Relaxed point defects in Y4PoTe5 (Cm)

Each is one defect in a periodic cell, named by the atoms that it adds and removes. Nearby atoms may have rearranged, and its site needn't be the most stable one. Unless it was free, the lattice is the bulk crystal's, which may come from another functional.

One Te vacancy (Po5Te24Y20, charge +2), relaxed in r2SCAN+rVV10:
49
Lattice="-10.1165 0 7.1492 -8.7737 -6.5083 -7.048 8.7737 -6.5083 7.048" pbc="T T T"
Po -7.67 -6.637 -5.465
Y -6.429 -4.544 -3.681
Y -6.276 -8.689 -3.486
Y -10.093 -6.516 -3.376
Te -5.055 -6.464 -1.754
Te -8.778 -8.692 -1.7
Te -8.714 -4.31 -1.714
Te -12.586 -6.496 -1.647
Y -15.076 -6.563 0.055
Y -7.518 -6.526 0.063
Po -10.152 -6.521 1.712
Po -2.595 -6.501 1.684
Te 1.151 -4.254 1.678
Te -6.321 -8.678 1.839
Te 1.264 -8.642 1.831
Te -6.294 -4.341 1.796
Te -2.571 -2.121 1.767
Te -2.49 -10.76 1.888
Te -13.9 -8.712 1.868
Te -13.953 -4.345 1.9
Y 2.353 -6.302 3.386
Y -1.33 -4.296 3.544
Y -5.064 -10.804 3.642
Y -8.842 -8.686 3.609
Y -1.24 -8.598 3.631
Y -12.642 -6.544 3.638
Y -5.074 -6.506 3.625
Y -8.787 -4.382 3.584
Y -5.068 -2.158 3.571
Te 3.748 -4.429 5.296
Te -7.574 -10.864 5.399
Te -11.361 -8.722 5.406
Te -3.76 -8.657 5.39
Te -7.595 -6.517 5.409
Te 0.031 -6.427 5.357
Te -11.35 -4.335 5.358
Te -3.796 -4.317 5.37
Te -7.561 -2.182 5.358
Y -10.132 -6.544 7.096
Y -2.51 -6.455 7.079
Y 5.163 -6.284 7.24
Po 2.453 -6.484 8.709
Te -1.174 -8.671 8.77
Po -5.162 -6.636 8.845
Te -1.333 -4.346 8.895
Y -3.574 -8.775 10.45
Y -0.041 -6.495 10.667
Y -3.846 -4.385 10.657
Te -2.667 -6.636 12.406

One Po vacancy (Po4Te25Y20, charge +2), loosely relaxed in r2SCAN+rVV10:
49
Lattice="-10.1165 0 7.1492 -8.7737 -6.5083 -7.048 8.7737 -6.5083 7.048" pbc="T T T"
Y -6.196 -8.903 -3.358
Y -10.232 -6.51 -3.382
Y -6.186 -4.117 -3.358
Te -8.771 -8.643 -1.807
Te -5.107 -6.511 -1.826
Te -8.768 -4.378 -1.812
Te -12.585 -6.507 -1.678
Y -14.974 -6.509 -0.053
Y -7.542 -6.506 0.036
Po -2.604 -6.514 1.641
Po -10.168 -6.512 1.687
Te -2.492 -10.851 1.81
Te -13.996 -8.658 1.85
Te -6.344 -8.671 1.792
Te 1.245 -8.699 1.777
Te -13.993 -4.354 1.846
Te -6.339 -4.348 1.789
Te 1.244 -4.319 1.768
Te -2.49 -2.161 1.809
Y -5.083 -10.795 3.539
Y 2.484 -6.508 3.55
Y -5.084 -2.222 3.54
Y -8.854 -8.67 3.592
Y -1.279 -8.637 3.557
Y -12.651 -6.509 3.618
Y -5.078 -6.511 3.606
Y -1.279 -4.382 3.554
Y -8.852 -4.348 3.59
Te -3.778 -8.685 5.341
Te -3.779 -4.336 5.337
Te -7.569 -10.866 5.396
Te -11.357 -8.679 5.375
Te 3.838 -8.629 5.367
Te -7.594 -6.507 5.38
Te 0 -6.507 5.357
Te 3.845 -4.388 5.358
Te -11.352 -4.343 5.372
Te -7.567 -2.155 5.396
Y -10.095 -6.513 7.111
Y -2.522 -6.51 7.088
Y 5.11 -6.508 7.134
Po 2.428 -6.511 8.734
Po -5.148 -6.513 8.776
Te -1.314 -4.331 8.846
Te -1.32 -8.686 8.855
Y -3.788 -8.661 10.635
Y -0.069 -6.508 10.648
Y -3.787 -4.355 10.626
Te -2.564 -6.505 12.456

One Y vacancy (Po5Te25Y19, charge -3), relaxed in r2SCAN+rVV10:
49
Lattice="-10.1165 0 7.1492 -8.7737 -6.5083 -7.048 8.7737 -6.5083 7.048" pbc="T T T"
Po -7.569 -6.511 -5.403
Y -6.25 -8.619 -3.595
Y -6.251 -4.399 -3.594
Y -10.062 -6.51 -3.486
Te -8.748 -8.7 -1.726
Te -12.546 -6.511 -1.704
Te -5.027 -6.509 -1.718
Te -8.749 -4.323 -1.725
Y -7.524 -6.513 0.036
Po -10.131 -6.514 1.697
Po -2.575 -6.514 1.679
Te -2.582 -10.827 1.783
Te -6.299 -8.672 1.807
Te 1.22 -8.657 1.78
Te 1.225 -4.357 1.768
Te -6.296 -4.349 1.798
Te -2.579 -2.19 1.781
Te -13.884 -8.678 1.865
Te -13.886 -4.337 1.869
Y -1.278 -4.315 3.548
Y -8.806 -8.731 3.594
Y -1.283 -8.706 3.556
Y -12.674 -6.51 3.56
Y -5.079 -6.511 3.594
Y 2.477 -6.507 3.572
Y -8.805 -4.29 3.585
Y -5.081 -10.918 3.662
Y -5.082 -2.105 3.658
Te -3.778 -8.669 5.346
Te 3.742 -8.672 5.317
Te -0.049 -6.506 5.335
Te -3.773 -4.353 5.336
Te 3.744 -4.347 5.313
Te -7.565 -2.192 5.348
Te -7.565 -10.834 5.352
Te -11.326 -8.653 5.378
Te -7.582 -6.505 5.364
Te -11.322 -4.37 5.374
Y -10.071 -6.511 7.113
Y -2.541 -6.509 7.123
Y 5.023 -6.509 7.059
Po 2.396 -6.509 8.741
Po -5.161 -6.513 8.796
Te -1.348 -8.645 8.887
Te -1.344 -4.371 8.884
Y -3.878 -8.734 10.662
Y -3.877 -4.284 10.656
Y -0.05 -6.51 10.765
Te -2.625 -6.507 12.456

One interstitial Te atom (Po5Te26Y20, charge -2), loosely relaxed in r2SCAN+rVV10:
51
Lattice="-10.1165 0 7.1492 -8.7737 -6.5083 -7.048 8.7737 -6.5083 7.048" pbc="T T T"
Po -7.58 -6.47 -5.411
Y -10.069 -6.446 -3.493
Y -6.241 -4.33 -3.538
Y -6.49 -8.684 -3.403
Te -4.971 -6.534 -1.814
Te -12.583 -6.365 -1.797
Te -8.745 -4.292 -1.725
Te -8.927 -8.599 -1.631
Y -7.427 -6.442 -0.004
Y -14.94 -6.653 0.196
Te -12.481 -8.192 1.364
Po -2.609 -6.495 1.679
Te -2.528 -10.781 1.763
Te 1.233 -8.656 1.783
Te -6.314 -8.613 1.791
Po -9.915 -6.343 1.795
Te 1.055 -4.381 1.836
Te -6.23 -4.292 1.797
Te -2.536 -2.117 1.769
Te -13.85 -4.296 1.865
Y -5.061 -10.768 3.523
Y -5.051 -2.097 3.548
Y -1.28 -8.634 3.574
Y -5.064 -6.468 3.614
Y 2.479 -6.501 3.577
Y -1.367 -4.296 3.591
Y -8.722 -4.213 3.632
Y -8.742 -8.655 3.688
Y -12.49 -6.312 3.718
Te 3.792 -8.652 5.312
Te -0.028 -6.447 5.35
Te 3.795 -4.291 5.265
Te -7.564 -2.029 5.302
Te -7.493 -10.832 5.425
Te -11.339 -8.626 5.356
Te -3.771 -8.633 5.36
Te -7.545 -6.422 5.428
Te -3.818 -4.295 5.377
Te -11.222 -4.206 5.472
Y 5.052 -6.44 7.03
Y -10.091 -6.522 7.14
Y -2.504 -6.47 7.119
Te -6.159 -3.054 8.468
Po 2.423 -6.453 8.713
Po -5.121 -6.626 8.788
Te -1.296 -8.621 8.89
Te -1.196 -4.325 8.867
Y -3.913 -4.122 10.433
Y -3.786 -8.63 10.713
Y -0.072 -6.415 10.681
Te -2.627 -6.325 12.37

One interstitial Te atom (Po5Te26Y20, charge -1, atomic moments summing to 0.5 μB), loosely relaxed in r2SCAN+rVV10:
51
Lattice="-10.1165 0 7.1492 -8.7737 -6.5083 -7.048 8.7737 -6.5083 7.048" pbc="T T T"
Po -7.576 -6.466 -5.412
Y -10.061 -6.44 -3.495
Y -6.244 -4.321 -3.536
Y -6.475 -8.671 -3.405
Te -4.973 -6.534 -1.804
Te -12.585 -6.367 -1.804
Te -8.744 -4.291 -1.726
Te -8.909 -8.601 -1.633
Y -7.434 -6.436 0
Y -14.937 -6.641 0.19
Te -12.492 -8.205 1.361
Po -2.603 -6.479 1.681
Te -2.531 -10.778 1.76
Te -6.314 -8.604 1.795
Te 1.238 -8.649 1.782
Po -9.93 -6.349 1.798
Te 1.058 -4.373 1.841
Te -6.25 -4.291 1.799
Te -2.529 -2.115 1.773
Te -13.855 -4.298 1.869
Y -5.062 -10.765 3.523
Y -5.046 -2.091 3.537
Y -1.277 -8.634 3.566
Y -5.064 -6.468 3.617
Y 2.482 -6.499 3.585
Y -1.366 -4.292 3.607
Y -8.731 -4.213 3.638
Y -8.746 -8.664 3.677
Y -12.502 -6.318 3.726
Te 3.798 -8.652 5.314
Te 3.795 -4.291 5.268
Te -7.559 -2.029 5.296
Te -7.487 -10.835 5.421
Te -11.335 -8.633 5.356
Te -3.762 -8.635 5.354
Te -0.031 -6.454 5.351
Te -7.552 -6.431 5.426
Te -3.822 -4.295 5.375
Te -11.225 -4.214 5.465
Y 5.054 -6.44 7.032
Y -10.089 -6.523 7.138
Y -2.507 -6.472 7.121
Te -6.154 -3.055 8.46
Po 2.424 -6.446 8.708
Po -5.123 -6.635 8.785
Te -1.296 -8.62 8.892
Te -1.205 -4.325 8.866
Y -3.916 -4.145 10.444
Y -3.784 -8.631 10.708
Y -0.072 -6.415 10.68
Te -2.626 -6.335 12.369

One interstitial Po atom (Po6Te25Y20, charge -2), loosely relaxed in r2SCAN+rVV10:
51
Lattice="-10.1165 0 7.1492 -8.7737 -6.5083 -7.048 8.7737 -6.5083 7.048" pbc="T T T"
Po -7.531 -6.58 -5.4
Y -10.106 -6.349 -3.711
Y -6.293 -4.338 -3.568
Y -6.347 -8.791 -3.34
Te -8.783 -4.305 -1.85
Te -12.661 -6.425 -1.786
Te -9.407 -8.187 -1.675
Te -5.073 -6.502 -1.711
Y -15.059 -6.507 0.027
Y -7.606 -6.473 -0.037
Te -2.671 -10.783 1.594
Po -2.563 -6.389 1.699
Te -6.362 -8.594 1.794
Te 1.291 -8.588 1.808
Po -10.185 -6.469 1.751
Te -13.875 -4.367 1.831
Te -6.354 -4.34 1.789
Te 1.236 -4.347 1.766
Te -2.491 -2.236 1.797
Te -13.952 -8.668 1.886
Y -1.363 -8.752 3.363
Y -5.101 -10.845 3.47
Y -5.014 -2.195 3.543
Y -8.84 -8.682 3.565
Y -5.071 -6.494 3.576
Y -8.832 -4.342 3.604
Y -12.66 -6.538 3.666
Y 2.414 -6.336 3.828
Y -1.126 -4.314 3.836
Te 4.396 -4.322 5.247
Te -7.59 -10.876 5.299
Te -3.861 -8.733 5.261
Te 3.801 -8.7 5.273
Te -0.243 -6.978 5.333
Te -7.515 -2.181 5.33
Te -11.284 -8.679 5.353
Te -7.585 -6.512 5.364
Te -11.345 -4.35 5.376
Te -3.814 -4.367 5.372
Po 1.284 -4.171 5.847
Y 5.185 -6.634 6.979
Y -2.621 -6.604 7.068
Y -10.071 -6.507 7.159
Po 2.488 -6.596 8.664
Te -1.183 -4.395 8.747
Te -1.332 -8.731 8.835
Po -5.197 -6.553 8.783
Y -3.662 -4.379 10.424
Y -3.826 -8.698 10.619
Y -0.024 -6.547 10.565
Te -2.465 -6.577 12.341

One interstitial Y atom (Po5Te25Y21, charge +3), loosely relaxed in r2SCAN+rVV10:
51
Lattice="-10.1165 0 7.1492 -8.7737 -6.5083 -7.048 8.7737 -6.5083 7.048" pbc="T T T"
Po -7.619 -6.496 -5.479
Y -6.264 -8.618 -3.657
Y -10.105 -6.454 -3.57
Y -6.273 -4.339 -3.584
Te -8.801 -8.66 -1.796
Te -5.045 -6.515 -1.785
Te -8.808 -4.319 -1.797
Te -12.557 -6.528 -1.724
Y -15.071 -6.486 0.025
Y -7.522 -6.382 -0.028
Po -2.612 -6.541 1.586
Te -2.604 -10.854 1.691
Te -6.312 -8.668 1.748
Te 1.214 -8.684 1.697
Po -10.128 -6.517 1.658
Te 1.239 -4.341 1.708
Te -2.558 -2.173 1.744
Te -13.862 -8.674 1.786
Te -13.88 -4.327 1.787
Te -6.291 -4.329 1.775
Y -1.307 -8.732 3.423
Y 2.503 -6.554 3.423
Y -1.303 -4.366 3.406
Y -5.034 -10.879 3.581
Y -8.85 -8.632 3.605
Y -12.632 -6.483 3.593
Y -5.035 -6.47 3.585
Y -8.83 -4.34 3.554
Y -5.016 -2.247 3.618
Te 3.761 -8.673 5.244
Te -7.553 -10.845 5.303
Te -11.35 -8.691 5.338
Te -3.775 -8.699 5.281
Te -7.551 -6.509 5.335
Te -0.03 -6.526 5.275
Te -3.714 -4.362 5.328
Te -11.333 -4.326 5.34
Te 3.743 -4.332 5.262
Te -7.54 -2.181 5.34
Y 5.079 -6.581 6.983
Y 1.204 -4.313 7.014
Y -2.579 -6.602 7.064
Y -10.077 -6.493 7.07
Po 2.422 -6.612 8.727
Po -5.143 -6.463 8.728
Te -1.312 -8.669 8.837
Te -1.31 -4.347 8.802
Y -3.841 -8.695 10.605
Y -3.842 -4.288 10.599
Y -0.103 -6.553 10.703
Te -2.613 -6.459 12.377

One interstitial Y atom (Po5Te25Y21, charge +2, atomic moments summing to 0.5 μB), loosely relaxed in r2SCAN+rVV10:
51
Lattice="-10.1165 0 7.1492 -8.7737 -6.5083 -7.048 8.7737 -6.5083 7.048" pbc="T T T"
Po -7.616 -6.501 -5.474
Y -6.269 -8.631 -3.646
Y -10.104 -6.452 -3.569
Y -6.272 -4.332 -3.587
Te -8.809 -8.659 -1.791
Te -5.043 -6.512 -1.785
Te -8.804 -4.32 -1.793
Te -12.56 -6.522 -1.729
Y -15.073 -6.485 0.025
Y -7.521 -6.395 -0.028
Po -2.614 -6.54 1.593
Te -2.586 -10.849 1.691
Te -6.305 -8.669 1.742
Te 1.222 -8.69 1.692
Po -10.133 -6.521 1.654
Te 1.241 -4.342 1.707
Te -2.556 -2.171 1.744
Te -13.867 -8.674 1.784
Te -13.875 -4.332 1.789
Te -6.291 -4.332 1.775
Y -1.3 -8.713 3.443
Y 2.503 -6.534 3.441
Y -1.298 -4.376 3.402
Y -8.834 -4.347 3.548
Y -5.027 -10.862 3.57
Y -8.854 -8.648 3.598
Y -12.632 -6.49 3.596
Y -5.048 -6.485 3.587
Y -5.017 -2.248 3.617
Te 3.762 -8.669 5.248
Te -7.551 -10.844 5.303
Te -11.365 -8.685 5.34
Te -3.783 -8.696 5.285
Te -7.56 -6.501 5.336
Te -0.029 -6.536 5.269
Te -3.716 -4.356 5.327
Te -11.333 -4.327 5.34
Te 3.756 -4.314 5.272
Te -7.545 -2.178 5.336
Y 5.078 -6.563 6.982
Y 1.187 -4.326 7.015
Y -2.561 -6.576 7.068
Y -10.077 -6.514 7.064
Po 2.425 -6.614 8.728
Po -5.153 -6.494 8.719
Te -1.311 -8.671 8.834
Te -1.313 -4.341 8.808
Y -3.841 -8.686 10.608
Y -3.84 -4.303 10.58
Y -0.103 -6.547 10.694
Te -2.606 -6.46 12.378

Te in place of one Y atom (Po5Te26Y19, charge -1), relaxed in r2SCAN+rVV10:
50
Lattice="-10.1165 0 7.1492 -8.7737 -6.5083 -7.048 8.7737 -6.5083 7.048" pbc="T T T"
Po -7.57 -6.554 -5.388
Y -6.274 -8.707 -3.497
Y -10.075 -6.413 -3.475
Y -6.294 -4.402 -3.453
Te -8.803 -8.668 -1.75
Te -4.997 -6.565 -1.681
Te -12.587 -6.532 -1.674
Te -8.744 -4.353 -1.716
Y -7.559 -6.509 0.008
Y -15.073 -6.529 0.071
Y 0.034 -6.549 0.082
Te 1.573 -8.858 1.452
Po -2.785 -6.404 1.538
Po -10.165 -6.539 1.723
Te 1.242 -4.3 1.72
Te -2.569 -10.862 1.762
Te -6.371 -8.687 1.835
Te -6.302 -4.397 1.839
Te -2.542 -2.176 1.816
Te -13.881 -8.695 1.87
Te -13.872 -4.394 1.882
Te -0.672 -7.784 3.106
Y 2.322 -6.568 3.507
Y -1.247 -4.355 3.547
Y -4.986 -10.82 3.571
Y -8.875 -8.732 3.597
Y -8.857 -4.348 3.584
Y -5.044 -2.196 3.584
Y -5.16 -6.586 3.721
Y -12.622 -6.547 3.672
Te -7.56 -10.899 5.339
Te -3.78 -8.693 5.324
Te 3.714 -8.673 5.293
Te -3.767 -4.368 5.339
Te 3.727 -4.408 5.263
Te -11.347 -8.711 5.432
Te -7.666 -6.51 5.39
Te -11.333 -4.372 5.402
Te -7.559 -2.199 5.369
Te 0.05 -6.261 5.637
Y -2.63 -6.594 7.087
Y 5.019 -6.5 7.107
Po -5.186 -6.524 8.828
Po 2.395 -6.542 8.776
Te -1.373 -8.708 8.888
Te -1.374 -4.381 8.884
Y -3.877 -8.71 10.695
Y -0.104 -6.545 10.67
Y -3.865 -4.375 10.688
Te -2.608 -6.545 12.459

Te in place of one Y atom (Po5Te26Y19, charge -3), loosely relaxed in r2SCAN+rVV10:
50
Lattice="-10.1165 0 7.1492 -8.7737 -6.5083 -7.048 8.7737 -6.5083 7.048" pbc="T T T"
Po -7.578 -6.54 -5.397
Y -6.315 -8.745 -3.495
Y -10.084 -6.397 -3.47
Y -6.31 -4.369 -3.487
Te -8.83 -8.64 -1.757
Te -5.045 -6.572 -1.729
Te -12.594 -6.523 -1.667
Te -8.756 -4.329 -1.727
Y -7.578 -6.493 -0.011
Y 0.049 -6.598 0.071
Y -15.069 -6.536 0.091
Po -2.876 -6.121 1.521
Te -2.638 -10.912 1.74
Po -10.167 -6.553 1.745
Te 1.225 -4.326 1.743
Te -6.375 -8.681 1.82
Te -6.397 -4.343 1.837
Te -13.896 -8.699 1.893
Te -13.805 -4.447 1.894
Te -2.54 -2.138 1.854
Te -0.594 -8.016 2.488
Y -4.99 -10.799 3.583
Y -8.857 -8.721 3.619
Y 2.164 -6.659 3.551
Y -5.071 -6.554 3.638
Y -1.278 -4.451 3.577
Y -8.876 -4.353 3.606
Y -5.053 -2.197 3.582
Y -12.63 -6.567 3.717
Te -7.549 -10.912 5.339
Te -3.778 -8.673 5.317
Te 3.716 -8.703 5.306
Te -7.626 -6.492 5.348
Te 3.702 -4.44 5.257
Te -11.353 -4.365 5.402
Te -3.809 -4.336 5.375
Te -7.566 -2.19 5.383
Te -11.344 -8.737 5.452
Te 0.046 -6.157 5.681
Y -2.541 -6.568 7.032
Y 4.975 -6.538 7.105
Te -8.135 -8.812 8.549
Po 2.384 -6.532 8.812
Te -1.373 -8.692 8.904
Po -5.128 -6.485 8.857
Te -1.382 -4.359 8.95
Y -3.882 -8.7 10.684
Y -0.112 -6.54 10.679
Y -3.872 -4.38 10.713
Te -2.617 -6.558 12.474

Te in place of one Y atom (Po5Te26Y19, charge -2, atomic moments summing to 0.6 μB), relaxed in r2SCAN+rVV10:
50
Lattice="-10.1165 0 7.1492 -8.7737 -6.5083 -7.048 8.7737 -6.5083 7.048" pbc="T T T"
Po -7.581 -6.542 -5.4
Y -6.299 -8.724 -3.502
Y -10.08 -6.408 -3.473
Y -6.304 -4.393 -3.469
Te -8.815 -8.653 -1.75
Te -5.028 -6.571 -1.716
Te -12.59 -6.527 -1.67
Te -8.754 -4.337 -1.728
Y -7.57 -6.496 -0.004
Y 0.031 -6.583 0.102
Y -15.071 -6.534 0.08
Po -2.856 -6.203 1.52
Te -2.599 -10.894 1.739
Po -10.169 -6.546 1.732
Te 1.225 -4.308 1.734
Te -6.368 -8.679 1.827
Te -6.356 -4.362 1.84
Te -2.552 -2.158 1.839
Te -13.888 -8.698 1.881
Te -13.835 -4.422 1.886
Te -0.616 -7.942 2.704
Y 2.242 -6.608 3.53
Y -4.981 -10.808 3.572
Y -8.864 -8.723 3.606
Y -8.87 -4.352 3.596
Y -1.272 -4.393 3.572
Y -5.057 -2.19 3.586
Y -12.627 -6.56 3.696
Y -5.117 -6.566 3.682
Te -7.546 -10.907 5.331
Te -3.754 -8.679 5.302
Te 3.715 -8.692 5.296
Te 3.714 -4.421 5.259
Te -11.342 -8.727 5.446
Te -7.65 -6.497 5.371
Te -11.342 -4.372 5.402
Te -3.798 -4.346 5.366
Te -7.568 -2.192 5.377
Te 0.045 -6.21 5.627
Y -2.574 -6.579 7.05
Y 4.99 -6.523 7.101
Te -8.288 -8.837 8.555
Po -5.153 -6.508 8.834
Po 2.383 -6.532 8.788
Te -1.37 -8.7 8.892
Te -1.375 -4.369 8.915
Y -3.875 -8.706 10.688
Y -0.11 -6.542 10.673
Y -3.87 -4.382 10.698
Te -2.614 -6.553 12.468

Po in place of one Y atom (Po6Te25Y19, charge -1), relaxed in r2SCAN+rVV10:
50
Lattice="-10.1165 0 7.1492 -8.7737 -6.5083 -7.048 8.7737 -6.5083 7.048" pbc="T T T"
Po -7.461 -6.502 -5.459
Y -6.207 -8.646 -3.579
Y -6.167 -4.347 -3.592
Po -10.019 -6.42 -3.404
Te -8.735 -8.664 -1.757
Te -4.975 -6.502 -1.755
Te -12.762 -6.619 -1.7
Te -8.676 -4.295 -1.714
Y -7.458 -6.524 0.036
Y -15.056 -6.497 0.059
Po -10.116 -6.511 1.664
Po -2.573 -6.517 1.662
Te -2.563 -10.858 1.8
Te -13.815 -8.686 1.83
Te -6.298 -8.703 1.79
Te 1.24 -8.667 1.77
Te -6.291 -4.363 1.775
Te -13.782 -4.33 1.814
Te 1.235 -4.337 1.765
Te -2.588 -2.088 1.877
Y -1.294 -4.319 3.525
Y -5.107 -10.903 3.604
Y -8.821 -8.678 3.575
Y -1.268 -8.676 3.551
Y -12.578 -6.508 3.615
Y -5.063 -6.53 3.602
Y 2.479 -6.495 3.558
Y -8.818 -4.324 3.562
Y -5.2 -2.186 3.623
Te -3.761 -8.706 5.337
Te 3.766 -8.685 5.31
Te -0.044 -6.485 5.323
Te -3.786 -4.354 5.334
Te 3.764 -4.314 5.313
Te -7.592 -10.814 5.372
Te -11.316 -8.672 5.381
Te -7.572 -6.496 5.36
Te -11.321 -4.346 5.388
Te -7.679 -2.179 5.405
Y -10.055 -6.504 7.124
Y -2.538 -6.508 7.096
Y 4.974 -6.505 7.056
Po 2.34 -6.523 8.732
Po -5.15 -6.516 8.795
Te -1.338 -8.663 8.867
Te -1.339 -4.344 8.873
Y -3.825 -8.677 10.687
Y -0.116 -6.503 10.701
Y -3.836 -4.329 10.667
Te -2.617 -6.495 12.481

Po in place of one Y atom (Po6Te25Y19, charge -3), loosely relaxed in r2SCAN+rVV10:
50
Lattice="-10.1165 0 7.1492 -8.7737 -6.5083 -7.048 8.7737 -6.5083 7.048" pbc="T T T"
Po -7.581 -6.538 -5.398
Y -6.315 -8.743 -3.497
Y -10.08 -6.415 -3.463
Y -6.321 -4.352 -3.502
Te -8.827 -8.661 -1.76
Te -5.056 -6.56 -1.746
Te -12.593 -6.532 -1.664
Te -8.76 -4.338 -1.725
Y -7.581 -6.508 -0.016
Y 0.048 -6.575 0.057
Y -15.067 -6.536 0.096
Po -2.932 -6.067 1.471
Te -2.647 -10.937 1.746
Po -10.165 -6.555 1.749
Te 1.241 -4.318 1.732
Te -6.371 -8.687 1.824
Te -6.406 -4.343 1.834
Te -13.891 -8.698 1.893
Te -13.806 -4.443 1.893
Te -2.529 -2.145 1.855
Po -0.731 -8.01 2.51
Y -4.993 -10.805 3.594
Y -8.856 -8.722 3.624
Y -5.076 -6.555 3.64
Y 2.195 -6.63 3.559
Y -1.259 -4.503 3.554
Y -8.871 -4.355 3.608
Y -5.042 -2.21 3.584
Y -12.632 -6.565 3.713
Te -3.772 -8.671 5.32
Te 3.718 -8.703 5.304
Te 3.721 -4.43 5.265
Te -7.549 -10.909 5.351
Te -7.62 -6.493 5.351
Te -11.353 -4.356 5.392
Te -3.787 -4.349 5.369
Te -7.558 -2.194 5.384
Te -11.343 -8.731 5.454
Te 0.071 -6.161 5.702
Y -2.526 -6.566 7.04
Y 4.978 -6.556 7.102
Te -8.158 -8.779 8.569
Po -5.123 -6.479 8.85
Po 2.392 -6.54 8.82
Te -1.366 -8.693 8.908
Te -1.368 -4.358 8.951
Y -3.881 -8.695 10.677
Y -0.104 -6.541 10.686
Y -3.861 -4.377 10.711
Te -2.615 -6.559 12.475

Po in place of one Y atom (Po6Te25Y19, charge -2, atomic moments summing to 0.6 μB), loosely relaxed in r2SCAN+rVV10:
50
Lattice="-10.1165 0 7.1492 -8.7737 -6.5083 -7.048 8.7737 -6.5083 7.048" pbc="T T T"
Po -7.581 -6.538 -5.399
Y -6.301 -8.722 -3.506
Y -10.078 -6.42 -3.466
Y -6.308 -4.376 -3.479
Te -8.815 -8.669 -1.752
Te -5.038 -6.566 -1.729
Te -12.59 -6.533 -1.669
Te -8.757 -4.344 -1.725
Y -7.573 -6.506 -0.005
Y 0.022 -6.58 0.101
Y -15.071 -6.532 0.083
Po -2.905 -6.151 1.478
Te -2.603 -10.903 1.744
Po -10.167 -6.551 1.737
Te 1.24 -4.311 1.724
Te -6.367 -8.682 1.831
Te -6.377 -4.356 1.839
Te -2.543 -2.152 1.838
Te -13.886 -8.696 1.88
Te -13.83 -4.426 1.888
Po -0.74 -7.949 2.751
Y 2.295 -6.588 3.528
Y -1.26 -4.421 3.544
Y -4.987 -10.813 3.58
Y -8.863 -8.723 3.613
Y -8.871 -4.357 3.604
Y -5.052 -2.197 3.583
Y -12.627 -6.558 3.697
Y -5.118 -6.56 3.676
Te -7.551 -10.905 5.34
Te -3.771 -8.681 5.314
Te 3.723 -8.69 5.297
Te 3.732 -4.408 5.264
Te -11.343 -8.726 5.447
Te -7.646 -6.501 5.378
Te -11.346 -4.367 5.402
Te -3.779 -4.351 5.354
Te -7.561 -2.195 5.377
Te 0.064 -6.245 5.614
Y -2.566 -6.578 7.052
Y 4.997 -6.53 7.096
Te -8.291 -8.81 8.582
Po -5.139 -6.501 8.831
Po 2.391 -6.534 8.789
Te -1.365 -8.7 8.893
Te -1.363 -4.371 8.91
Y -3.87 -8.708 10.684
Y -0.101 -6.543 10.674
Y -3.858 -4.376 10.694
Te -2.611 -6.551 12.463

Y in place of one Te atom (Po5Te24Y21, charge +3), loosely relaxed in r2SCAN+rVV10:
50
Lattice="-10.1165 0 7.1492 -8.7737 -6.5083 -7.048 8.7737 -6.5083 7.048" pbc="T T T"
Po -7.612 -6.488 -5.457
Y -6.308 -4.308 -3.654
Y -6.312 -8.687 -3.61
Y -10.053 -6.432 -3.457
Te -8.789 -8.656 -1.762
Te -5.063 -6.444 -1.781
Te -12.56 -6.461 -1.719
Te -8.697 -4.287 -1.741
Y -3.853 -4.199 -0.086
Y -15.086 -6.454 0.023
Y -7.6 -6.546 0.015
Po -2.615 -6.506 1.64
Po -10.163 -6.424 1.679
Te -6.336 -4.284 1.73
Te 1.179 -4.336 1.729
Te -2.552 -2.117 1.727
Te -2.54 -10.815 1.761
Te -13.911 -8.641 1.812
Te -6.332 -8.626 1.781
Te 1.221 -8.615 1.764
Te -13.891 -4.298 1.807
Y -5.085 -10.815 3.541
Y -12.631 -6.495 3.536
Y 2.442 -6.438 3.513
Y -8.864 -8.657 3.552
Y -1.263 -8.695 3.586
Y -5.124 -6.504 3.643
Y -8.871 -4.253 3.569
Y -1.278 -4.317 3.588
Y -5.09 -2.076 3.597
Te -7.582 -10.808 5.327
Te -3.782 -8.655 5.316
Te -11.371 -8.628 5.35
Te -0.023 -6.5 5.329
Te -7.619 -6.433 5.33
Te -3.807 -4.293 5.307
Te 3.72 -4.301 5.256
Te -7.583 -2.144 5.334
Te -11.389 -4.274 5.381
Y 5.02 -6.356 7.01
Y -10.061 -6.522 7.067
Y -2.557 -6.455 7.074
Po 2.398 -6.5 8.667
Po -5.212 -6.472 8.75
Te -1.356 -4.298 8.833
Te -1.403 -8.65 8.873
Y -3.912 -8.601 10.603
Y -0.108 -6.461 10.632
Y -3.859 -4.308 10.623
Te -2.637 -6.489 12.413

Y in place of one Te atom (Po5Te24Y21, charge +5), loosely relaxed in r2SCAN+rVV10:
50
Lattice="-10.1165 0 7.1492 -8.7737 -6.5083 -7.048 8.7737 -6.5083 7.048" pbc="T T T"
Po -7.728 -6.613 -5.547
Y -6.484 -4.483 -3.817
Y -6.329 -8.689 -3.62
Y -10.083 -6.447 -3.401
Te -8.794 -8.666 -1.754
Te -5.092 -6.396 -1.809
Te -12.569 -6.462 -1.672
Te -8.66 -4.325 -1.703
Y -15.105 -6.495 -0.003
Y -7.594 -6.598 0.055
Y -3.754 -4.441 0.096
Te 1.087 -4.242 1.631
Po -2.578 -6.628 1.733
Po -10.173 -6.419 1.684
Te -6.311 -4.291 1.728
Te -2.603 -2.096 1.696
Te -13.939 -8.661 1.801
Te -6.316 -8.632 1.828
Te 1.208 -8.598 1.787
Te -2.478 -10.711 1.879
Te -13.982 -4.297 1.851
Y 2.355 -6.265 3.347
Y -12.647 -6.532 3.526
Y -8.841 -4.267 3.543
Y -5.076 -10.777 3.623
Y -8.873 -8.654 3.574
Y -1.306 -4.279 3.596
Y -5.097 -2.054 3.593
Y -1.193 -8.673 3.744
Y -5.136 -6.51 3.706
Te 3.701 -4.315 5.235
Te 0.041 -6.403 5.342
Te -11.452 -4.266 5.349
Te -3.819 -4.262 5.318
Te -7.605 -2.142 5.313
Te -7.601 -10.805 5.365
Te -11.405 -8.661 5.363
Te -3.768 -8.628 5.388
Te -7.645 -6.407 5.353
Y -10.086 -6.557 7.036
Y -2.518 -6.378 7.046
Y 5.114 -6.121 7.146
Te -1.19 -8.622 8.719
Po -5.209 -6.54 8.74
Po 2.445 -6.446 8.659
Te -1.354 -4.27 8.843
Y -3.645 -8.651 10.325
Y -0.069 -6.422 10.618
Y -3.875 -4.328 10.595
Te -2.728 -6.599 12.353
